Relaxed structures from a DFT study of these cases:
- HfCl4 adsorbed on a full inhibitor layer of methanethiol (bound by MeSH → CH3S* + ½ H2; 8.1 per nm²) on bare W(110)
- the reaction HfCl4 → HfCl3* + Cl* at a full inhibitor layer of methanethiol (bound by MeSH → CH3S* + ½ H2; 8.1 per nm²) on bare W(110)
- the reaction [CH3S]* + HfCl4 → Cl* + [CH3S]HfCl3 at a full inhibitor layer of methanethiol (bound by MeSH → CH3S* + ½ H2; 8.1 per nm²) on bare W(110)
- HfCl4 adsorbed on a full inhibitor layer of methanethiol (bound by MeSH → CH3S* + ½ H2; 8.1 per nm²), less one molecule per cell, on bare W(110)
- the reaction HfCl4 → HfCl3* + Cl* at a full inhibitor layer of methanethiol (bound by MeSH → CH3S* + ½ H2; 8.1 per nm²), less one molecule per cell, on bare W(110)
- the reaction [CH3S]* + HfCl4 → Cl* + [CH3S]HfCl3 at a full inhibitor layer of methanethiol (bound by MeSH → CH3S* + ½ H2; 8.1 per nm²), less one molecule per cell, on bare W(110)

They can include metastable forms and reference structures, such as a clean host or a free molecule. Learned potentials proposed many of the starting structures, and made any amorphous part.

A slab (C11H33S11W84), relaxed in r2SCAN+rVV10 with the first 42 atoms held:
139
Lattice="12.9382 0 0 -5.9863 11.47 0 0 0 25" pbc="T T F"
W 3.862 0.273 6
W 11.586 0.819 6
W 6.373 1.365 6
W 1.159 1.912 6
W 8.883 2.458 6
W 3.669 3.004 6
W -1.545 3.55 6
W 6.179 4.096 6
W 0.965 4.643 6
W 8.69 5.189 6
W 3.476 5.735 6
W -1.738 6.281 6
W 5.986 6.827 6
W 0.772 7.374 6
W 8.497 7.92 6
W 3.283 8.466 6
W -1.931 9.012 6
W 5.793 9.558 6
W 0.579 10.104 6
W -4.635 10.651 6
W 3.09 11.197 6
W 0 0 8.235
W 7.724 0.546 8.235
W 2.51 1.092 8.235
W 10.235 1.639 8.235
W 5.021 2.185 8.235
W -0.193 2.731 8.235
W 7.531 3.277 8.235
W 2.317 3.823 8.235
W 10.042 4.37 8.235
W 4.828 4.916 8.235
W -0.386 5.462 8.235
W 7.338 6.008 8.235
W 2.124 6.554 8.235
W -3.09 7.101 8.235
W 4.635 7.647 8.235
W -0.579 8.193 8.235
W 7.145 8.739 8.235
W 1.931 9.285 8.235
W -3.283 9.832 8.235
W 4.441 10.378 8.235
W -0.772 10.924 8.235
W 8.909 2.454 10.421
W 3.45 5.756 10.424
W 0.743 7.393 10.448
W 3.063 11.212 10.396
W 3.866 0.288 10.493
W 11.604 0.806 10.49
W 6.38 1.399 10.506
W 1.164 1.894 10.489
W 3.68 3.017 10.468
W -1.519 3.541 10.47
W 6.185 4.094 10.489
W 0.955 4.645 10.462
W 8.69 5.178 10.496
W -1.744 6.3 10.462
W 5.981 6.823 10.527
W 8.492 7.901 10.452
W 3.281 8.464 10.451
W -1.941 8.998 10.465
W 5.794 9.56 10.463
W 0.56 10.104 10.473
W -4.628 10.629 10.483
W 10.262 1.579 12.626
W 2.306 3.736 12.645
W -0.327 5.431 12.641
W 2.14 6.576 12.569
W 1.883 9.286 12.642
W 4.273 10.381 12.566
W -0.793 10.895 12.603
W 7.746 0.534 12.669
W 2.544 1.08 12.691
W 5.106 2.257 12.748
W -0.147 2.733 12.739
W 7.826 3.205 12.716
W 10.146 4.39 12.652
W 4.599 5.046 12.703
W 7.31 5.962 12.723
W -3.053 7.091 12.666
W 4.647 7.769 12.704
W 7.25 8.664 12.726
W -3.283 9.828 12.677
W 6.911 11.397 12.729
W -0.586 8.164 12.782
S 6.161 4.083 14.162
S 5.659 9.613 14.297
S 6.062 0.773 14.414
S 11.84 1.293 14.405
S 0.741 4.244 14.459
S 3.616 6.354 14.474
S 9.331 3.339 14.725
S -1.717 6.973 14.703
S 7.857 7.365 14.685
S 0.695 9.141 14.726
S -3.068 11.203 14.72
H 1.046 6.894 15.596
H -5.311 10.688 15.622
H 8.495 5.364 15.843
H 5.674 7.375 15.876
H -1.804 9.129 15.887
C 6.121 3.78 15.956
C 1.169 7.906 15.977
C -4.344 10.976 16.027
H 6.865 3.013 16.149
C 9.163 4.553 16.114
H 3.199 4.716 16.149
C -2.112 8.111 16.115
C 5.841 0.486 16.224
C 11.568 1.132 16.206
H 5.122 3.428 16.195
C 0.309 3.97 16.233
C 3.576 5.737 16.214
C 6.723 7.42 16.157
H 2.21 8.114 16.234
H -0.765 3.818 16.303
H 10.154 4.968 16.293
H -3.19 8.063 16.262
H 11.126 0.146 16.364
H 3.584 9.859 16.409
H -0.309 10.892 16.373
H 4.98 1.067 16.546
H 10.858 1.909 16.483
H 6.361 4.692 16.491
H 1.57 0.451 16.568
H 0.859 3.099 16.587
H 4.574 5.769 16.635
H 6.757 0.803 16.72
H -0.431 1.23 16.743
H 6.913 8.371 16.653
H -3.974 10.204 16.703
H 0.608 4.863 16.783
H 2.92 6.375 16.798
H 7.006 6.609 16.829
H 0.547 8.068 16.857
H 8.811 4.016 16.995
H -1.597 7.728 16.996
C 3.938 9.433 17.337
H 4.99 9.489 17.575
H 3.237 9.238 18.135
